Relaxed structures: amorphous Zr58Si23Ti19 oxide

A learned potential made each cell by melting and quenching, and DFT then relaxed it at 0 K.

A cell of the glass, with its volume free (O66Si8Ti6Zr19), relaxed in r2SCAN+rVV10:
99
Lattice="10.7394 0 0 0 10.7394 0 0 0 10.7394" pbc="T T T"
Si 3.799 4.362 0.262
Ti 10.353 8.454 0.305
O 1.506 9.095 0.297
Zr 9.134 2.611 0.361
Zr 0.963 4.898 0.427
O 7.491 1.019 0.531
O 6.591 7.194 0.702
O 7.121 3.928 0.827
Zr 8.316 6.022 0.882
O 2.568 3.58 1.036
O 2.328 0.714 1.142
O 9.804 4.521 1.183
O 4.73 5.065 1.384
O 9.94 9.734 1.543
O 2.897 7.272 1.808
O 5.457 9.456 1.902
O 4.903 2.149 2.018
O 9.434 7.265 1.98
Zr 4.972 7.542 2.106
Zr 6.222 0.517 2.24
O 9.415 2.431 2.425
O 0.945 5.54 2.436
Zr 2.806 2.03 2.474
Zr 6.1 4.061 2.695
O 8.034 4.897 3.017
Si 1.781 6.842 2.966
O 6.064 6.221 3.22
Zr 9.695 8.832 3.251
O 1.199 2.839 3.417
O 7.939 10.373 3.404
O 6.956 2.194 3.478
Zr 10.17 4.246 3.465
O 0.829 8.036 3.458
Zr 8.919 1.378 4.019
O 5.376 0.209 4.133
O 4.505 8.102 4.135
O 2.71 6.249 4.174
O 7.961 8.051 4.307
O 3.61 2.383 4.379
Ti 7.587 6.26 4.444
O 2.423 10.526 4.429
O 10.448 10.65 4.429
O 5.561 4.048 4.699
O 9.385 5.794 4.775
O 0.773 4.688 4.983
Si 3.701 7.077 5.123
Zr 5.586 2.043 5.216
O 9.349 2.924 5.192
Si 1.091 0.056 5.316
Ti 7.427 9.68 5.392
Zr 4.19 9.963 5.354
Zr 2.077 3.224 5.465
O 7.61 0.92 5.72
O 1.252 1.528 5.975
O 6.925 5.884 6.104
O 3.034 8.27 6.061
O 4.293 6.068 6.181
O 5.947 9.209 6.191
Zr 10.403 5.461 6.531
O 0.787 7.074 6.465
O 8.714 9.34 6.547
O 4.419 0.807 6.596
Ti 5.267 4.591 6.622
O 1.024 9.754 6.584
O 3.82 3.404 6.846
O 6.422 2.922 6.869
Si 1.633 8.306 6.957
Zr 8.404 2.276 7.205
O 1.034 4.048 7.354
O 8.778 4.418 7.388
O 9.15 6.976 7.644
Ti 7.709 5.922 7.897
O 10.221 1.971 7.957
O 5.909 5 8.323
Zr 3.906 1.617 8.443
O 8.002 0.321 8.514
Si 0.607 2.981 8.511
O 2.107 8.101 8.46
Zr 8.638 8.934 8.523
O 6.79 7.586 8.666
O 2.985 0.008 8.997
O 1.941 2.261 9.086
O 7.831 2.718 9.303
O 5.57 1.052 9.399
O 10.309 9.558 9.472
O 10.669 3.841 9.744
O 7.877 5.316 9.727
Si 6.991 0.443 9.787
Ti 6.568 3.908 9.767
O 4.638 3.429 9.978
Si 6.181 8.069 10.091
O 6.887 9.549 10.115
Zr 1.374 0.244 10.222
O 2.874 5.485 10.234
Zr 2.591 7.628 10.276
O 8.889 7.627 10.274
O 4.585 8.028 10.375
O 10.511 1.391 10.723
O 0.661 6.767 10.664

A cell of the glass, with its volume free (O66Si7Ti7Zr19), relaxed in r2SCAN+rVV10:
99
Lattice="10.6413 0 0 0 10.6413 0 0 0 10.6413" pbc="T T T"
O 9.828 2.883 0.126
O 2.828 3.959 0.075
O 5.182 6.807 0.142
O 2.686 7.104 0.148
O 7.508 1.675 0.346
O 0.555 5.064 0.525
O 0.433 8.114 0.467
O 5.482 10.137 0.623
O 7.887 4.357 0.935
O 3.692 1.689 0.987
O 7.889 7.057 1.142
Zr 9.212 8.597 1.151
Si 2.912 3.045 1.42
O 3.154 9.522 1.36
O 1.378 2.715 1.888
O 8.297 10.141 1.899
Ti 4.254 0.294 1.974
Zr 10.167 4.046 1.999
Zr 1.899 8.048 2.091
Zr 7.64 1.177 2.597
O 5.639 1.394 2.743
O 3.665 3.821 2.675
O 9.511 5.762 2.809
O 4.074 7.284 2.761
O 10.488 8.383 2.857
O 1.721 6.259 3.037
Ti 7.781 6.643 3.003
O 8.903 2.689 3.053
O 6.704 8.131 3.193
O 10.606 0.623 3.354
O 6.494 5.528 3.369
O 3.212 1.126 3.487
Si 5.175 8.083 3.697
O 0.515 4.044 3.842
O 2.17 9.132 3.822
O 4.746 9.645 3.813
Zr 3.526 5.629 3.923
Zr 1.207 2.006 3.987
Ti 4.687 2.517 4.131
O 6.619 3.08 4.248
Zr 0.161 6.05 4.438
Zr 0.3 9.626 4.476
O 7.789 0.785 4.644
O 8.682 7.14 4.68
O 4.71 4.297 4.995
Ti 8.426 2.637 5.079
Ti 6.522 4.724 5.076
O 5.005 7.108 5.057
O 2.784 2.761 5.298
Zr 3.387 10.373 5.267
O 1.462 0.381 5.407
O 8.42 4.466 5.363
O 4.975 1.427 5.499
O 2.349 5.703 5.496
O 0.633 7.692 5.556
O 10.297 2.524 5.705
Si 8.408 8.17 5.892
O 6.914 8.756 6.017
O 9.414 9.467 5.955
Zr 6.731 0.373 6.414
O 10.601 5.252 6.426
O 3.107 8.535 6.376
O 7.4 2.368 6.636
O 4.941 10.049 6.674
Si 0.118 3.661 6.77
Si 2.957 2.654 6.899
O 6.581 4.98 6.995
Zr 1.934 6.995 7.016
Zr 5.084 8.13 7.034
O 8.8 7.422 7.275
O 2.931 1.089 7.402
O 1.543 3.274 7.446
O 4.055 3.522 7.681
Zr 8.611 5.401 7.88
O 8.011 10.468 7.913
Zr 6.01 3.26 8.138
O 9.953 3.663 8.17
O 3.892 6.897 8.19
Zr 9.778 9.291 8.156
O 0.596 10.572 8.17
O 0.683 7.848 8.414
O 5.982 1.26 8.52
Si 2.052 0.463 8.683
O 1.775 5.464 8.829
O 5.73 8.967 8.942
O 7.779 3.65 9.124
O 7.223 6.393 9.076
O 2.947 9.896 9.268
O 9.706 6.058 9.403
O 1.686 1.721 9.645
Zr 0.882 3.536 9.668
Zr 6.897 10.54 9.709
O 5.476 4.461 9.838
Zr 3.746 5.576 9.778
Ti 0.679 6.634 9.96
O 8.787 9.383 9.965
Zr 4.169 8.729 10.34
Si 8.21 3.1 10.587
Ti 6.74 5.811 10.604

A cell of the glass, with its volume free (O68Si8Ti6Zr20), relaxed in r2SCAN+rVV10:
102
Lattice="10.735 0 0 0 10.735 0 0 0 10.735" pbc="T T T"
O 9.296 2.24 0.14
Si 2.788 0.769 0.193
Zr 10.24 4.291 0.155
O 0.985 5.891 0.211
O 10.478 8.345 0.197
O 4.194 1.803 0.368
Si 2.893 8.903 0.439
Zr 7.363 5.971 0.647
O 6.707 1.766 0.856
O 3.811 10.254 0.923
O 8.383 10.534 0.883
O 5.925 4.388 1.011
Si 8.276 1.415 1.141
O 1.723 1.473 1.191
O 3.229 4.997 1.19
O 8.376 7.927 1.44
O 8.732 4.735 1.574
O 2.333 7.999 1.659
Si 10.001 8.056 1.762
Ti 5.108 0.974 1.927
O 0.544 4.069 1.957
Zr 1.774 6.091 2.315
O 10.496 6.7 2.45
O 6.046 6.379 2.514
Zr 4.702 4.637 2.629
O 8.592 1.418 2.737
O 6.222 10.586 2.679
O 10.156 9.313 2.787
Zr 1.297 2.276 2.944
O 5.263 2.57 2.862
Zr 8.143 9.935 3.082
O 3.617 0.735 3.238
Zr 9.71 4.831 3.436
O 3.358 5.942 3.565
O 2.865 3.285 3.68
Si 5.992 7.429 3.821
O 4.692 8.424 3.754
O 7.293 8.37 3.818
O 7.897 3.775 3.891
O 0.768 0.694 4.033
O 10.378 2.984 4.077
Ti 3.63 9.815 4.116
O 0.939 5.39 4.24
Zr 4.462 2.22 4.739
O 4.999 4.278 4.683
O 8.596 5.993 4.721
O 2.082 9.191 4.703
Zr 8.722 2.123 4.815
Ti 0.354 9.844 4.83
O 8.765 10.712 4.915
O 5.992 6.532 5.151
O 10.277 8.215 5.239
Zr 2.62 4.967 5.291
Zr 6.915 4.738 5.408
O 4.32 0.144 5.509
O 6.59 2.328 5.454
O 3.303 3.064 6.235
O 9.127 3.866 6.215
O 2.969 6.579 6.337
Zr 9.151 7.088 6.267
O 7.692 8.512 6.429
O 0.049 10.33 6.63
O 6.409 0.116 6.835
O 1.098 3.956 6.908
O 8.592 1.51 7.117
Zr 8.668 10.146 7.093
Si 4.634 10.576 7.128
Ti 6.535 1.874 7.34
O 6.029 3.94 7.264
Si 10.28 4.281 7.284
O 7.425 6.041 7.353
O 4.938 8.947 7.439
O 10.345 5.909 7.492
O 2.977 10.151 7.514
O 4.694 1.397 7.823
Zr 3.186 7.752 7.924
Zr 2.471 2.799 8.105
Zr 6.587 7.987 8.062
O 0.463 1.729 8.168
Si 6.224 5.257 8.179
O 5.101 6.43 8.254
O 1.248 8.419 8.335
O 9.313 8.159 8.377
Zr 1.187 10.477 8.454
Ti 9.449 1.814 8.832
O 9.76 3.72 8.756
O 2.147 6.107 8.784
O 7.329 9.762 8.786
O 7.175 2.187 9.06
O 9.694 10.694 9.096
O 2.549 1.181 9.345
O 3.919 3.852 9.251
Zr 0.181 6.974 9.275
O 6.753 4.819 9.624
O 1.409 3.665 9.816
O 3.596 8.082 9.996
Ti 2.585 4.979 10.145
O 7.029 7.549 10.052
O 9.262 5.933 10.192
Zr 8.535 9.023 10.223
Zr 5.693 3.027 10.258
O 1.811 10.013 10.52

A cell of the glass, with its volume free (O66Si8Ti6Zr19), relaxed in r2SCAN+rVV10:
99
Lattice="10.9194 0 0 0 10.9194 0 0 0 10.9194" pbc="T T T"
Si 7.587 3.684 0.029
O 2.508 0.215 0.132
O 6.722 2.313 0.233
O 5.498 10.026 0.409
Zr 0.193 3.971 0.596
O 2.423 6.311 0.677
Si 5.069 8.53 0.716
O 8.972 8.127 0.842
O 10.549 6.028 0.93
O 4.827 4.926 1.126
O 7.594 4.784 1.168
O 6.372 7.611 1.225
Zr 6.598 0.532 1.329
Zr 0.981 10.422 1.302
O 0.107 1.749 1.384
O 0.962 8.47 1.584
O 8.602 1.191 1.706
Ti 1.374 6.758 1.945
Si 7.789 8.098 1.937
O 4.063 8.517 1.984
O 5 0.96 2.418
Si 9.789 2.031 2.438
O 9.857 3.665 2.379
O 1.2 4.753 2.367
Zr 6.203 5.479 2.412
O 7.623 9.603 2.511
O 2.119 0.101 2.931
O 7.954 6.883 3.025
O 10.509 10.458 3.011
O 2.539 7.117 3.546
Si 4.002 7.865 3.467
Ti 10.916 4.681 3.745
Zr 3.917 0.19 3.831
O 5.135 6.756 3.759
O 9.637 1.69 4.027
O 6.123 4.329 4.004
O 7.056 0.61 4.109
Zr 8.799 10.439 4.144
O 0.06 6.426 4.376
O 4.107 9.168 4.442
Ti 0.927 10.667 4.472
O 9.106 4.557 4.705
O 1.313 9.044 4.814
O 0.458 3.441 4.93
O 9.007 8.66 4.913
Zr 8.745 6.762 5.023
O 2.36 0.51 5.39
Ti 9.599 3.026 5.456
Zr 5.503 5.314 5.609
Zr 1.774 7.217 5.605
O 4.769 0.585 5.696
Ti 6.599 0.92 5.806
O 3.435 5.889 5.77
O 10.379 10.803 5.802
O 6.926 6.754 5.858
O 8.013 2.202 6.039
O 7.362 10.455 6.549
O 4.331 3.454 6.559
O 7.023 4.449 6.901
Zr 3.379 10.42 6.942
O 1.145 5.762 6.953
O 0.334 8.172 6.996
O 3.057 8.369 7.029
O 9.145 6.36 7.06
O 9.862 3.408 7.383
Ti 10.697 9.849 7.371
Zr 2.942 4.817 7.451
O 5.247 6.056 7.727
O 6.022 1.833 7.8
O 1.666 3.189 7.8
Si 4.541 2.509 7.897
Zr 7.778 2.907 7.988
O 1.451 10.61 8.016
Zr 7.37 6.149 8.113
O 5.006 9.825 8.078
O 3.524 1.247 8.196
Zr 10.725 6.627 8.291
O 9.213 9.463 8.259
Si 0.21 3.428 8.417
Zr 4.521 7.789 8.43
O 8.5 1.144 8.646
Zr 7.261 10.023 8.601
O 6.718 8.025 8.655
O 3.006 6.052 9.002
O 4.186 3.606 9.052
O 0.06 2.158 9.437
O 0.125 4.752 9.365
Zr 1.837 1.088 9.506
O 7.23 4.321 9.452
O 8.916 6.449 9.646
O 0.095 7.74 9.921
O 4.425 7.769 10.398
O 0.005 10.748 10.44
Zr 9.342 1.025 10.491
O 7.779 10.622 10.533
O 9.152 3.177 10.741
Zr 3.465 4.84 10.651
Si 9.825 7.118 10.843
O 2.034 3.43 10.894

A cell of the glass, with its volume free (O66Si7Ti7Zr19), relaxed in r2SCAN+rVV10:
99
Lattice="10.7197 0 0 0 10.7197 0 0 0 10.7197" pbc="T T T"
O 3.335 5.238 0.228
Zr 7.659 7.061 0.436
O 0.353 4.651 0.528
O 2.721 7.91 0.523
Ti 10 9.222 0.546
O 7.143 0.447 0.577
O 2.961 10.655 0.86
O 8.915 2.602 1.022
O 0.177 10.698 1.071
Zr 4.807 0.95 1.289
Zr 4.19 6.635 1.282
O 8.37 8.883 1.321
Si 7.796 1.603 1.524
Zr 2.54 3.856 1.471
O 1.231 2.198 1.655
O 8.736 5.99 1.69
Zr 0.113 6.325 1.665
O 6.176 7.664 1.74
O 6.417 2.436 1.769
O 0.487 8.359 1.842
Ti 2.017 9.515 2.055
O 4.064 2.554 2.257
O 2.021 5.87 2.506
O 4.237 5.032 2.649
O 5.432 10.415 2.605
O 8.246 0.65 2.742
O 3.416 8.412 2.787
O 6.764 4.906 2.851
Zr 7.107 9.271 2.948
Ti 5.645 3.615 3.066
O 1.849 10.644 3.376
O 10.381 5.898 3.614
Zr 0.898 1.817 3.674
O 2.115 3.554 3.672
O 9.852 2.727 3.878
Zr 8.266 5.9 3.857
O 8.155 7.795 3.871
Ti 2.826 5.151 4.092
Si 3.995 8.402 4.284
O 6.716 2.636 4.417
O 5.641 8.408 4.453
O 10.278 0.266 4.572
Zr 8.585 1.414 4.628
O 0.416 7.957 4.733
O 3.682 6.892 4.82
O 7.395 10.361 4.82
O 4.531 4.367 5.038
Si 0.127 6.411 5.243
O 3.664 9.603 5.299
O 4.74 1.12 5.439
O 1.517 5.492 5.472
O 6.96 5.65 5.584
Ti 0.045 9.515 5.611
O 9.406 5.637 5.681
O 1.526 1.901 5.834
Zr 5.733 10.104 5.837
Zr 5.453 2.922 6.037
Zr 5.211 6.408 6.198
Zr 2.898 0.555 6.597
O 9.373 1.796 6.711
O 1.441 9.913 6.652
O 0.3 6.871 6.95
O 9.56 9.196 6.884
O 7.225 3.28 7.098
O 5.555 8.239 7.096
O 7.053 0.659 7.336
Zr 8.233 5.3 7.343
O 3.594 6.012 7.339
O 4.061 2.484 7.409
Ti 1.856 5.815 7.522
Si 8.037 1.974 7.623
Zr 0.552 2.543 7.606
O 4.574 10.417 7.684
O 6.12 5.503 7.939
O 1.669 4.105 7.962
O 9.691 4.06 8.134
O 2.086 1.195 8.45
O 8.477 6.985 8.352
Zr 10.147 8.055 8.444
Si 4.882 8.991 8.405
O 3.477 8.416 8.856
O 1.389 6.897 9.083
O 8.169 1.92 9.216
Ti 4.137 2.359 9.22
Zr 7.301 10.674 9.416
Si 6.13 5.026 9.501
O 6.058 9.057 9.51
O 0.05 2.196 9.597
O 9.046 9.693 9.576
O 5.309 3.677 9.667
O 1.003 9.311 9.737
Si 2.172 8.152 9.756
O 5.11 1.012 9.903
O 7.746 4.888 9.865
Zr 9.549 3.709 10.246
O 2.898 2.543 10.549
O 5.741 6.251 10.497
Zr 1.423 1.026 10.564
O 9.854 7.38 10.58

A cell of the glass, with its volume free (O68Si8Ti6Zr20), relaxed in r2SCAN+rVV10:
102
Lattice="10.927 0 0 0 10.927 0 0 0 10.927" pbc="T T T"
Si 5.876 6.087 0.018
O 2.518 8.788 0.092
O 1.197 3.865 0.335
Si 5.994 0.351 0.448
O 1.924 0.656 0.351
O 6.197 1.997 0.372
O 8.376 8.477 0.557
O 10.114 6.376 0.708
O 8.591 2.993 0.949
O 4.542 6.267 0.926
O 7.185 6.179 1.032
Zr 10.163 4.254 1.089
O 7.425 0.029 1.205
Ti 1.762 9.91 1.293
O 3.728 3.178 1.408
Zr 9.32 10.126 1.474
O 4.877 0.062 1.583
O 0.201 8.993 1.595
Zr 1.932 2.227 1.842
Ti 7.358 7.585 2.119
O 5.801 8.429 2.088
O 0.144 2.842 2.376
Zr 7.605 1.982 2.531
Zr 3.712 7.204 2.508
O 2.956 9.293 2.569
O 1.795 6.641 2.668
O 1.276 0.364 2.751
O 6.273 3.414 2.774
Zr 10.816 7.151 2.757
O 9.355 0.576 2.903
O 9.917 5.271 2.901
O 8.926 8.421 3.014
Zr 4.492 3.753 3.354
Zr 5.292 10.061 3.396
O 2.747 2.558 3.711
O 8.835 2.951 3.794
O 4.43 5.718 3.778
O 6.593 0.735 3.891
O 7.151 6.815 3.917
Zr 10.587 1.678 4.229
O 0.589 8.567 4.2
O 4.391 8.211 4.267
Zr 2.022 10.054 4.327
O 6.906 9.313 4.628
O 3.87 10.902 4.586
Zr 9.273 4.655 4.839
O 9.904 6.823 4.921
Ti 8.283 8.01 4.883
O 0.025 3.508 5.226
O 1.358 0.781 5.305
O 4.783 2.989 5.254
Zr 5.467 6.863 5.418
O 7.42 4.476 5.511
O 9.352 1.031 5.604
Zr 7.617 0.153 5.656
Zr 3.226 1.734 5.671
Ti 0.678 7.601 5.83
O 1.561 6.06 5.921
O 2.118 8.94 6.1
O 8.979 9.372 6.122
O 7.336 7.25 6.438
O 6.624 1.621 6.644
O 5.034 5.384 6.632
Zr 6.145 3.733 6.762
O 2.414 2.998 6.917
Zr 1.041 4.376 6.859
O 9.857 4.869 7.065
O 4.984 8.225 7.103
O 4.171 0.379 7.228
O 10.759 8.067 7.338
O 6.772 10.187 7.453
Zr 3.279 9.267 7.643
Si 9.7 9.265 7.606
O 10.307 10.68 8.028
Ti 5.747 0.694 8.08
O 7.636 4.198 8.213
Zr 6.784 8.143 8.172
Si 9.048 4.983 8.464
O 2.534 7.731 8.628
O 5.791 2.528 8.784
O 0.932 4.871 8.782
O 8.64 8.886 8.778
O 2.177 10.474 8.84
O 8.702 6.477 8.975
O 8.681 1.525 9.176
Si 10.085 0.729 9.31
O 0.534 1.631 9.277
O 3.235 1.892 9.539
Si 1.977 0.923 9.621
O 3.369 4.625 9.746
O 6.018 7.183 9.751
O 9.449 4.208 9.871
O 0.159 8.206 9.883
O 5.725 10.773 9.856
Zr 7.645 3.022 9.992
Si 1.731 7.773 10.016
Si 1.832 4.886 10.113
Ti 9.47 7.52 10.33
Zr 4.479 3.167 10.402
O 6.072 4.548 10.436
O 1.757 6.355 10.779
O 10.081 10.903 10.752
